Relaxed crystal structures

CsBiP2Se6 (P21), relaxed in r2SCAN+rVV10:
{"group": "P2_1", "cell": {"a": 7.114, "b": 7.652, "c": 10.838, "beta": 93.57}, "sites": [["Cs", "2a", 0.2274, 0, 0.504], ["Bi", "2a", 0.2874, 0.7797, 0.9835], ["P", "2a", 0.1862, 0.3129, 0.8313], ["P", "2a", 0.2728, 0.5421, 0.7153], ["Se", "2a", 0.0817, 0.7153, 0.244], ["Se", "2a", 0.06, 0.7392, 0.7511], ["Se", "2a", 0.1562, 0.4325, 0.0173], ["Se", "2a", 0.2836, 0.4718, 0.5257], ["Se", "2a", 0.42, 0.1224, 0.8311], ["Se", "2a", 0.4618, 0.1318, 0.1844]]}

NaBiP2Se6 (P21), relaxed in r2SCAN+rVV10:
{"group": "P2_1", "cell": {"a": 6.876, "b": 7.498, "c": 9.817, "beta": 92.27}, "sites": [["Na", "2a", 0.2061, 0, 0.4948], ["Bi", "2a", 0.286, 0.7696, 0.9635], ["P", "2a", 0.1842, 0.2756, 0.8105], ["P", "2a", 0.3155, 0.4912, 0.684], ["Se", "2a", 0.0745, 0.6752, 0.294], ["Se", "2a", 0.0974, 0.7065, 0.6957], ["Se", "2a", 0.1373, 0.3996, 0.0134], ["Se", "2a", 0.3726, 0.3821, 0.4894], ["Se", "2a", 0.431, 0.0843, 0.8184], ["Se", "2a", 0.428, 0.0892, 0.1925]]}

NaBiP2Se6 (Pc), relaxed in r2SCAN:
{"group": "Pn", "cell": {"a": 6.932, "b": 7.456, "c": 9.994, "beta": 92.39}, "sites": [["Bi", "2a", 0.055, 0.1406, 0.235], ["Na", "2a", 0.9522, 0.3637, 0.7189], ["P", "2a", 0.0591, 0.8637, 0.9169], ["P", "2a", 0.9291, 0.6471, 0.0416], ["Se", "2a", 0.8275, 0.065, 0.9061], ["Se", "2a", 0.1324, 0.7439, 0.7266], ["Se", "2a", 0.3095, 0.9711, 0.0332], ["Se", "2a", 0.1479, 0.4337, 0.0413], ["Se", "2a", 0.8752, 0.7669, 0.2365], ["Se", "2a", 0.6686, 0.5573, 0.9269]]}

NaBiP2S6 (Pc), relaxed in r2SCAN+rVV10:
{"group": "Pn", "cell": {"a": 6.536, "b": 7.2, "c": 9.434, "beta": 92.33}, "sites": [["Bi", "2a", 0.055, 0.1505, 0.235], ["Na", "2a", 0.9741, 0.3625, 0.6895], ["P", "2a", 0.0875, 0.8577, 0.8784], ["P", "2a", 0.954, 0.639, 0.0139], ["S", "2a", 0.869, 0.0577, 0.8746], ["S", "2a", 0.1462, 0.7401, 0.6894], ["S", "2a", 0.3507, 0.9488, -0.021], ["S", "2a", 0.1636, 0.4336, 0.0176], ["S", "2a", 0.8963, 0.7597, 0.2002], ["S", "2a", 0.6981, 0.5513, 0.8983]]}

KBiP2Se6 (Pc), relaxed in r2SCAN+rVV10:
{"group": "Pn", "cell": {"a": 6.992, "b": 7.591, "c": 10.008, "beta": 92.5}, "sites": [["Bi", "2a", 0.055, 0.1394, 0.195], ["K", "2a", 0.9521, 0.3582, 0.677], ["P", "2a", 0.0569, 0.8671, 0.8774], ["P", "2a", 0.9348, 0.6478, 0], ["Se", "2a", 0.8167, 0.0537, 0.8735], ["Se", "2a", 0.1317, 0.7619, 0.6843], ["Se", "2a", 0.3036, 0.9843, -0.0103], ["Se", "2a", 0.1352, 0.4257, -0.0078], ["Se", "2a", 0.9027, 0.7627, 0.1987], ["Se", "2a", 0.6676, 0.5695, 0.8883]]}

CsBiP2Se6 (Pc), relaxed in r2SCAN:
{"group": "Pn", "cell": {"a": 8.246, "b": 7.701, "c": 10.423, "beta": 98.96}, "sites": [["Bi", "2a", 0.055, 0.1124, 0.195], ["Cs", "2a", 0.9649, 0.3555, 0.6445], ["P", "2a", -0.0048, 0.8934, 0.8701], ["P", "2a", 0.9158, 0.6633, 0.9833], ["Se", "2a", 0.7812, 0.0753, 0.8642], ["Se", "2a", 0.0611, 0.8259, 0.6875], ["Se", "2a", 0.2133, 1.016, 0.9907], ["Se", "2a", 0.0856, 0.45, 0.9874], ["Se", "2a", 0.8934, 0.7677, 0.1769], ["Se", "2a", 0.6844, 0.5872, 0.8597]]}

KBiP2S6 (Pc), relaxed in r2SCAN+rVV10:
{"group": "Pn", "cell": {"a": 6.691, "b": 7.35, "c": 9.549, "beta": 93.04}, "sites": [["Bi", "2a", 0.055, 0.1331, 0.191], ["K", "2a", 0.9551, 0.362, 0.6782], ["P", "2a", 0.0652, 0.868, 0.8734], ["P", "2a", 0.9339, 0.6451, 0.0002], ["S", "2a", 0.8336, 0.0485, 0.8699], ["S", "2a", 0.1352, 0.7659, 0.6868], ["S", "2a", 0.3034, 0.9775, 0.9843], ["S", "2a", 0.1263, 0.4314, 0.9961], ["S", "2a", 0.9089, 0.7582, 0.192], ["S", "2a", 0.6733, 0.5796, 0.8905]]}
